Relaxed point defects in HfV2O7 (C2)

Each is one defect in a periodic cell, named by the atoms that it adds and removes. Nearby atoms may have rearranged, and its site needn't be the most stable one. Unless it was free, the lattice is the bulk crystal's, which may come from another functional.

One interstitial He atom (HeHf2O14V4), relaxed in r2SCAN with the lattice free:
21
Lattice="2.5907 4.1579 4.8327 5.2221 -0.0087 9.6512 7.4088 -0.0364 -0.04" pbc="T T T"
O 4.432 0.089 1.392
O 1.906 0.131 3.441
O 5.551 1.409 3.582
O 8.043 3.095 3.828
Hf 6.252 2.913 4.827
He 9.675 1.939 5.128
O 4.443 3.138 5.783
O 6.956 1.394 6.065
O 3.362 0.116 6.213
V 10.995 4.076 6.825
O 9.45 3.344 7.289
V 7.877 4.069 7.673
O 8.166 0.116 8.241
O 11.918 1.373 8.376
O 7.012 3.072 8.722
Hf 12.592 2.872 9.633
O 10.774 3.096 10.583
O 13.295 1.397 10.91
V 9.883 4.069 11.644
O 8.341 3.314 12.094
V 6.789 4.081 12.493
